Relaxed structures: P63mc CdSe(0001)A on P63/mmc MoS2(0001)

4 cells of CdSe(0001)A on 7 of MoS2(0001), with [1-210] along [5-4-10]; the film is strained by −3.0% and −3.0% in the plane and +2.7% along its normal. The learned potential PET-MAD placed the film on the substrate, for up to three pairs of terminations. DFT then relaxed up to 6 Å on each side of the interface, with the rest of the substrate held and the rest of the film rigid, and the same atoms of each slab alone.

The interface (28 Cd, 28 Mo, 56 S and 28 Se atoms), relaxed in r2SCAN+rVV10:
140
Lattice="-1.5874 8.2483 0 -6.3495 -5.4989 0 0 0 64" pbc="T T F"
S -6.351 -1.832 7.671
S -3.176 -1.832 7.671
S -4.763 0.918 7.671
S -1.589 0.918 7.671
S -6.351 3.667 7.671
S -3.176 3.667 7.671
S -1.589 6.417 7.671
Mo -6.352 -3.666 9.227
Mo -4.764 -0.916 9.227
Mo -1.59 -0.916 9.227
Mo -6.352 1.833 9.227
Mo -3.177 1.833 9.227
Mo -4.764 4.583 9.227
Mo -1.59 4.583 9.227
S -6.352 -1.831 10.783
S -3.177 -1.831 10.783
S -4.764 0.918 10.783
S -1.589 0.918 10.783
S -6.352 3.668 10.783
S -3.177 3.668 10.783
S -1.589 6.417 10.783
S -6.349 -3.666 13.832
S -4.762 -0.916 13.832
S -1.587 -0.916 13.832
S -6.349 1.833 13.832
S -3.175 1.833 13.832
S -4.762 4.582 13.832
S -1.587 4.582 13.832
Mo -6.349 -1.833 15.388
Mo -3.175 -1.833 15.388
Mo -4.762 0.916 15.388
Mo -1.587 0.916 15.388
Mo -6.349 3.666 15.388
Mo -3.175 3.666 15.388
Mo -1.587 6.415 15.388
S -6.349 -3.666 16.944
S -4.762 -0.916 16.944
S -1.587 -0.916 16.944
S -6.349 1.833 16.944
S -3.175 1.833 16.944
S -4.762 4.582 16.944
S -1.587 4.582 16.944
S -6.349 -1.833 20.034
S -3.175 -1.833 20.034
S -4.762 0.916 20.034
S -1.587 0.916 20.034
S -6.349 3.666 20.034
S -3.175 3.666 20.034
S -1.587 6.415 20.034
Mo -6.349 -3.666 21.589
Mo -4.762 -0.916 21.589
Mo -1.587 -0.916 21.589
Mo -6.349 1.833 21.589
Mo -3.175 1.833 21.589
Mo -4.762 4.582 21.589
Mo -1.587 4.582 21.589
S -6.349 -1.833 23.145
S -3.175 -1.833 23.145
S -4.762 0.916 23.145
S -1.587 0.916 23.145
S -6.349 3.666 23.145
S -3.175 3.666 23.145
S -1.587 6.415 23.145
S -6.349 -3.66 26.19
S -4.761 -0.914 26.189
S -1.587 -0.925 26.195
S -6.359 1.843 26.196
S -3.175 1.837 26.178
S -4.763 4.586 26.19
S -1.577 4.592 26.195
Mo -4.763 0.927 27.733
Mo -1.594 0.915 27.733
Mo -3.167 3.666 27.734
Mo -6.344 -1.831 27.752
Mo -3.178 -1.833 27.752
Mo -6.351 3.675 27.752
Mo -1.587 6.418 27.759
S -6.368 -3.672 29.289
S -4.761 -0.891 29.288
S -1.593 -0.911 29.311
S -6.345 1.841 29.311
S -3.174 1.836 29.298
S -4.744 4.576 29.29
S -1.586 4.58 29.311
Se -4.768 -2.732 31.802
Cd -6.267 -1.053 33.273
Cd -7.068 3.384 33.271
Cd -4.152 5.966 33.274
Se -1.594 6.437 33.98
Cd -3.192 1.838 34.311
Se -4.026 -0.507 34.626
Se -0.742 2.296 34.611
Se -4.793 3.748 34.616
Cd -1.594 6.435 36.912
Cd -3.979 -0.452 37.218
Cd -0.788 2.313 37.208
Cd -4.778 3.694 37.211
Se -6.357 -0.9 38.12
Se -3.183 1.849 38.12
Se -7.151 3.224 38.12
Se -3.976 5.973 38.12
Cd -6.356 -0.902 40.759
Cd -3.181 1.847 40.759
Cd -7.149 3.222 40.759
Cd -3.974 5.971 40.759
Se -3.975 -0.443 41.74
Se -0.8 2.306 41.74
Se -4.769 3.681 41.74
Se -1.594 6.43 41.74
Cd -3.976 -0.442 44.378
Cd -0.801 2.307 44.378
Cd -4.769 3.682 44.378
Cd -1.595 6.431 44.378
Se -6.357 -0.9 45.358
Se -3.183 1.849 45.358
Se -7.151 3.224 45.358
Se -3.976 5.973 45.358
Cd -6.356 -0.902 47.997
Cd -3.181 1.847 47.997
Cd -7.149 3.222 47.997
Cd -3.974 5.971 47.997
Se -3.975 -0.443 48.978
Se -0.8 2.306 48.978
Se -4.769 3.681 48.978
Se -1.594 6.43 48.978
Cd -3.983 -0.436 51.613
Cd -0.803 2.307 51.615
Cd -4.772 3.676 51.614
Cd -1.59 6.432 51.614
Se -3.979 5.974 52.531
Se -6.361 -0.907 52.616
Se -3.178 1.849 52.615
Se -7.156 3.227 52.614
Cd -6.211 -0.479 55.212
Cd -3.622 1.759 55.211
Cd -6.855 2.883 55.209
Cd -3.974 5.975 55.172
Se -3.93 -0.502 56.363
Se -4.741 3.752 56.359
Se -1.667 6.417 56.361

The strained slab of P63mc CdSe(0001)A alone (28 Cd and 28 Se atoms), relaxed in r2SCAN+rVV10:
56
Lattice="-1.5874 8.2483 0 -6.3495 -5.4989 0 0 0 38.4" pbc="T T F"
Se -4.769 -2.732 6.841
Cd -6.206 -1.073 8.449
Cd -7.081 3.44 8.441
Cd -4.202 5.938 8.45
Se -1.598 6.432 9.144
Cd -3.193 1.87 9.601
Se -4.001 -0.497 9.821
Se -0.735 2.322 9.822
Se -4.833 3.753 9.832
Cd -1.596 6.429 12.052
Cd -3.983 -0.463 12.419
Cd -0.783 2.308 12.42
Cd -4.782 3.692 12.431
Se -6.359 -0.903 13.316
Se -3.184 1.847 13.316
Se -7.152 3.222 13.316
Se -3.978 5.971 13.316
Cd -6.357 -0.904 15.955
Cd -3.182 1.845 15.955
Cd -7.151 3.22 15.955
Cd -3.976 5.969 15.955
Se -3.976 -0.446 16.936
Se -0.802 2.304 16.936
Se -4.77 3.678 16.936
Se -1.595 6.428 16.936
Cd -3.977 -0.445 19.574
Cd -0.802 2.305 19.574
Cd -4.771 3.679 19.574
Cd -1.596 6.429 19.574
Se -6.359 -0.903 20.554
Se -3.184 1.847 20.554
Se -7.152 3.222 20.554
Se -3.978 5.971 20.554
Cd -6.357 -0.904 23.193
Cd -3.182 1.845 23.193
Cd -7.151 3.22 23.193
Cd -3.976 5.969 23.193
Se -3.976 -0.446 24.174
Se -0.802 2.304 24.174
Se -4.77 3.678 24.174
Se -1.595 6.428 24.174
Cd -3.984 -0.438 26.809
Cd -0.804 2.305 26.811
Cd -4.774 3.673 26.81
Cd -1.592 6.429 26.81
Se -3.98 5.971 27.727
Se -6.362 -0.909 27.812
Se -3.179 1.847 27.811
Se -7.157 3.225 27.81
Cd -6.212 -0.481 30.407
Cd -3.623 1.756 30.407
Cd -6.856 2.88 30.405
Cd -3.976 5.973 30.368
Se -3.932 -0.504 31.559
Se -4.743 3.75 31.554
Se -1.668 6.414 31.557
